Relaxed crystal structures

AgHg2InTe4 (I-42m), relaxed in PBEsol:
{"group": "I-42m", "cell": {"a": 6.469, "c": 12.9}, "sites": [["Ag", "2a", 0, 0, 0], ["Hg", "4d", 0, 0.5, 0.25], ["In", "2b", 0, 0, 0.5], ["Te", "8i", 0.2453, 0.2453, 0.1222]]}

Cu3InTe4 (I-42m), relaxed in r2SCAN:
{"group": "I-42m", "cell": {"a": 6.069, "c": 11.918}, "sites": [["In", "2a", 0, 0, 0], ["Cu", "2b", 0, 0, 0.5], ["Cu", "4d", 0, 0.5, 0.25], ["Te", "8i", 0.2692, 0.2692, 0.1344]]}

AgMg2InTe4 (I-42m), relaxed in PBEsol:
{"group": "I-42m", "cell": {"a": 6.457, "c": 12.729}, "sites": [["Ag", "2a", 0, 0, 0], ["Mg", "4d", 0, 0.5, 0.25], ["In", "2b", 0, 0, 0.5], ["Te", "8i", 0.2475, 0.2475, 0.1247]]}
